Crystal record: K2Au2Se3S (Amm2)

K2Au2Se3S was modelled from RbAuS2 (P4/mbm; itself a constructed crystal) by replacing 75% of the S by Se in an ordered pattern, then replacing Rb by K.

Method
We optimised the atoms and lattice with plane-wave r2SCAN in our DFT code, keeping the symmetry. For comparison we relaxed it with the hybrid HSE06 (our DFT code), PBEsol (our DFT code) and the machine-learned potential PET-OMat-S.

Computing times, on virtual CPUs of a shared AMD EPYC server
Method | k-points | One run
r2SCAN (our DFT code) | 5×5×11 | 2.3 min on 1 CPU
PBEsol (our DFT code) | 5×5×11 | 86 s on 1 CPU
r2SCAN+SOC (our DFT code) | 5×5×11 | 1.9 min on 8 CPUs
HLE17 (VASP) | 5×5×11 | not given
HSE06 (our DFT code) | 5×5×10 | 2.9 min on 8 CPUs
PET-OMat-S | n/a | under 1 s on 1 CPU
One run is the wall time to compute the 8-atom cell from scratch, at fixed geometry with those k-points, plus any analysis of its bands, orbitals and charges, which differs between methods.

The formation energy's elemental references include the S8 molecule.

Structure
The crystal is orthorhombic (Amm2). Its primitive cell in extended XYZ format, in Å:
8
Lattice="7.7175 -0.038 0 -0.038 7.7175 0 0 0 3.6473" pbc="T T T"
Se 1.19 5.035 1.824
Se 6.522 2.612 1.824
Se 2.689 1.151 1.824
S 4.94 6.579 1.824
K 7.578 7.605 0
K 3.915 3.942 0
Au 0.007 3.833 0
Au 3.84 7.679 0

Stability
At 0 K, r2SCAN finds no imaginary vibration at the zone centre.

Properties
Property | r2SCAN | HSE06 | PBEsol | PET-OMat-S
Band gap (eV) | 1.08 | 1.80 | 0.82 | n/a
Formation energy (eV/atom) | −0.706 | −0.632 | −0.576 | −0.602
Volume per atom (Å³) | 27.15 | 27.89 | 26.34 | 28.38
Bulk modulus (GPa) | n/a | n/a | 24 | 21
Harmonic-mean electron mass (m_e) | 0.659 | 0.627 | 0.679 | n/a
Harmonic-mean hole mass (m_e) | 1.70 | 1.59 | 1.62 | n/a
Shear modulus (GPa) | n/a | n/a | 12 | 9
Debye temperature from elasticity (K) | n/a | n/a | 157 | 137

In r2SCAN the gap is indirect; the valence edge is mainly Se p; the conduction edge is mainly Se p, S p and Au d.